Relaxed surfaces of GeCr2O6 (P42/mnm)

Miller indices refer to the conventional cell with roughly a = 4.4 Å, c = 8.7 Å. A slab's termination, or an adsorbate's site, needn't be the most stable one. Unless it was free, the lattice is the bulk crystal's, which may come from another functional.

A (100) slab (12 Cr, 6 Ge and 36 O atoms, net moment 24 μB), relaxed in r2SCAN:
54
Lattice="4.4006 0 0 0 8.7288 0 0 0 27.0229" pbc="T T F"
O 0.591 1.492 7.058
O 0.714 4.364 7.114
O 0.591 7.237 7.058
Cr 0.152 2.909 8.023
Cr 0.152 5.82 8.023
Ge 0.035 0 8.094
O 3.395 4.364 8.672
O 3.433 1.438 8.767
O 3.433 7.29 8.767
O 1.315 0 9.342
O 1.323 2.932 9.327
O 1.323 5.797 9.327
Cr 2.225 1.438 10.232
Ge 2.292 4.364 10.213
Cr 2.225 7.29 10.232
O 3.14 0 11.044
O 3.138 2.923 10.998
O 3.138 5.806 10.998
O 0.946 4.364 11.516
O 0.914 1.435 11.57
O 0.914 7.294 11.57
Ge 0.037 0 12.436
Cr 0.055 2.91 12.406
Cr 0.055 5.819 12.406
O 3.556 4.364 13.248
O 3.558 1.442 13.254
O 3.558 7.287 13.254
O 1.355 0 13.775
O 1.357 2.922 13.769
O 1.357 5.806 13.769
Cr 2.255 1.454 14.617
Ge 2.237 4.364 14.587
Cr 2.255 7.274 14.617
O 3.146 0 15.507
O 3.115 2.929 15.453
O 3.115 5.799 15.453
O 0.938 1.441 16.025
O 0.94 4.364 15.979
O 0.938 7.288 16.025
Ge 0.092 0 16.81
Cr 0.025 2.926 16.791
Cr 0.025 5.803 16.791
O 3.523 1.432 17.696
O 3.515 4.364 17.681
O 3.523 7.296 17.696
O 1.233 2.926 18.256
O 1.233 5.803 18.256
O 1.195 0 18.351
Ge 2.235 4.364 18.929
Cr 2.353 1.456 19
Cr 2.353 7.273 19
O 2.914 0 19.909
O 2.791 2.873 19.964
O 2.791 5.856 19.964
